Relaxed structures: Fd-3m Si(100) on P63/mmc MoS2(0001)

3 cells of Si(100) on 5 of MoS2(0001), with [001] along [1-100]; the film is strained by +1.2% and −2.6% in the plane and +0.7% along its normal. The learned potential PET-MAD placed the film on the substrate, for up to three pairs of terminations. DFT then relaxed up to 6 Å on each side of the interface, with the rest of the substrate held and the rest of the film rigid, and the same atoms of each slab alone.

The strained slab of Fd-3m Si(100) alone (H6Si51), relaxed in r2SCAN+rVV10:
57
Lattice="0 5.4989 0 -7.9369 -2.7494 0 0 0 38.4" pbc="T T F"
Si -7.51 -1.246 7.611
Si -3.238 -0.148 7.77
Si -5.937 2.676 8.197
Si -6.621 0.548 8.899
Si -1.289 0.515 8.934
Si -3.834 3.406 8.893
Si -5.179 -0.668 10.313
Si -7.922 1.928 10.342
Si -2.551 1.997 10.291
Si -6.538 -2.128 11.644
Si -3.863 0.652 11.705
Si -1.268 3.342 11.735
Si -7.865 -0.757 13.062
Si -2.574 -0.757 13.062
Si -5.219 1.993 13.062
Si -6.542 0.618 14.428
Si -1.251 0.618 14.428
Si -3.896 3.367 14.428
Si -5.219 -0.757 15.795
Si -7.865 1.993 15.795
Si -2.574 1.993 15.795
Si -6.542 -2.131 17.162
Si -3.896 0.618 17.162
Si -1.251 3.367 17.162
Si -7.865 -0.757 18.529
Si -2.574 -0.757 18.529
Si -5.219 1.993 18.529
Si -6.542 0.618 19.896
Si -1.251 0.618 19.896
Si -3.896 3.367 19.896
Si -5.219 -0.757 21.263
Si -7.865 1.993 21.263
Si -2.574 1.993 21.263
Si -6.542 -2.131 22.63
Si -3.896 0.618 22.63
Si -1.251 3.367 22.63
Si -7.865 -0.757 23.997
Si -2.574 -0.757 23.997
Si -5.219 1.993 23.997
Si -6.543 0.623 25.36
Si -1.252 0.623 25.36
Si -3.897 3.373 25.36
Si -5.231 -0.762 26.723
Si -7.877 1.988 26.723
Si -2.585 1.988 26.723
Si -6.556 -2.134 28.084
Si -3.911 0.616 28.084
Si -1.265 3.365 28.084
Si -7.649 -0.539 29.384
Si -2.357 -0.539 29.384
Si -5.003 2.211 29.384
H -6.582 0.469 29.613
H -1.291 0.469 29.613
H -3.937 3.218 29.613
H -2.781 -0.912 30.756
H -5.426 1.837 30.756
H -0.135 1.837 30.756
